Relaxed structures from a DFT study of gaseous MoBr2(CO)2; name: dibromodicarbonylmolybdenum

They can include metastable forms and fragments. An ion may have rearranged or come apart. Learned potentials proposed many of the starting structures.

The neutral form of MoBr2(CO)2 (2 Br, 2 C, 1 Mo and 2 O atoms, triplet), relaxed in ωB97X-D3(BJ):
7
pbc="F F F"
Mo -0.216 -0.164 0.774
Br 0.336 1.727 2.174
Br -1.193 -2.371 0.877
C -1.065 0.647 -0.794
O -1.548 1.116 -1.713
C 1.382 -0.409 -0.332
O 2.305 -0.546 -0.985

The cation of MoBr2(CO)2 (2 Br, 2 C, 1 Mo and 2 O atoms, charge +1, doublet), relaxed in ωB97X-D3(BJ):
7
pbc="F F F"
Mo -0.232 -0.115 0.638
Br 0.231 1.507 2.225
Br -1.099 -2.219 1.067
C -1.2 0.733 -0.978
O -1.755 1.198 -1.834
C 1.532 -0.451 -0.316
O 2.523 -0.655 -0.802

The anion of MoBr2(CO)2 (2 Br, 2 C, 1 Mo and 2 O atoms, charge -1, doublet), relaxed in ωB97X-D3(BJ):
7
pbc="F F F"
Mo -0.103 -0.235 0.828
Br 0.642 1.59 2.383
Br -1.068 -2.546 0.998
C -0.997 0.615 -0.602
O -1.495 1.129 -1.521
C 1.148 -0.278 -0.588
O 1.874 -0.274 -1.499
